Relaxed surfaces of NiMnO3 (R-3)

Miller indices refer to the conventional cell with roughly a = 4.9 Å, c = 13.6 Å. A slab's termination, or an adsorbate's site, needn't be the most stable one. Unless it was free, the lattice is the bulk crystal's, which may come from another functional.

A (0001) slab with CO added as an adsorbate (CMn4Ni4O13, net moment 4 μB), relaxed in r2SCAN with the first 11 atoms held:
22
Lattice="4.8804 0 0 -2.4402 4.2266 0 0 0 22.7068" pbc="T T F"
Ni 0 0 6.303
O 1.775 0.033 6.781
O 3.964 1.521 6.781
O 1.581 2.673 6.781
Mn 0 2.818 7.749
Mn 2.44 1.409 7.912
O 0.826 1.546 8.901
O -1.514 2.738 8.901
O 0.688 4.169 8.901
Ni 0 0 9.8
Ni 0 2.818 10.406
O 1.515 0.076 11.317
O 4.06 1.26 11.297
O 1.766 2.859 11.286
Mn 2.498 1.381 12.282
Mn 2.415 4.154 12.454
O 3.29 0.129 13.408
O 3.103 2.787 13.42
O 0.879 1.329 13.451
Ni -0.166 3.057 14.392
C 0.947 1.366 14.887
O 1.445 0.408 15.441

A (0001) slab with CO added as an adsorbate (CMn4Ni4O13, net moment 4 μB), relaxed in r2SCAN with the first 11 atoms held:
22
Lattice="4.8804 0 0 -2.4402 4.2266 0 0 0 22.7068" pbc="T T F"
Ni 0 0 6.303
O 1.775 0.033 6.781
O 3.964 1.521 6.781
O 1.581 2.673 6.781
Mn 0 2.818 7.749
Mn 2.44 1.409 7.912
O 0.826 1.546 8.901
O -1.514 2.738 8.901
O 0.688 4.169 8.901
Ni 0 0 9.8
Ni 0 2.818 10.406
O 1.515 0.082 11.308
O 4.05 1.267 11.297
O 1.76 2.876 11.296
Mn 2.448 1.404 12.29
Mn 2.438 4.217 12.456
O 3.305 0.15 13.416
O 0.89 1.336 13.399
O 3.098 2.786 13.417
Ni 0.006 2.797 14.111
C -0.527 3.738 15.621
O 1.562 0.146 16.49

A (0001) slab with CO added as an adsorbate (CMn4Ni4O13, net moment 4 μB), relaxed in HSE06+D4 with the first 11 atoms held:
22
Lattice="4.8804 0 0 -2.4402 4.2266 0 0 0 22.7068" pbc="T T F"
Ni 0 0 6.303
O 1.775 0.033 6.781
O 3.964 1.521 6.781
O 1.581 2.673 6.781
Mn 0 2.818 7.749
Mn 2.44 1.409 7.912
O 0.826 1.546 8.901
O -1.514 2.738 8.901
O 0.688 4.169 8.901
Ni 0 0 9.8
Ni 0 2.818 10.406
O 1.514 0.089 11.324
O 4.043 1.263 11.318
O 1.765 2.872 11.317
Mn 2.446 1.407 12.299
Mn 2.437 4.22 12.443
O 3.315 0.162 13.41
O 0.907 1.305 13.401
O 3.08 2.786 13.411
Ni 0.003 2.804 14.042
C -0.613 3.875 15.57
O 1.437 0.326 16.375
